Relaxed crystal structures

K2C2 (I41/acd), relaxed in r2SCAN+rVV10:
{"group": "I4_1/acd", "origin": 2, "cell": {"a": 7.557, "c": 14.458}, "sites": [["K", "16e", 0.1909, 0, 0.25], ["C", "16f", 0.0588, 0.3088, 0.125]]}
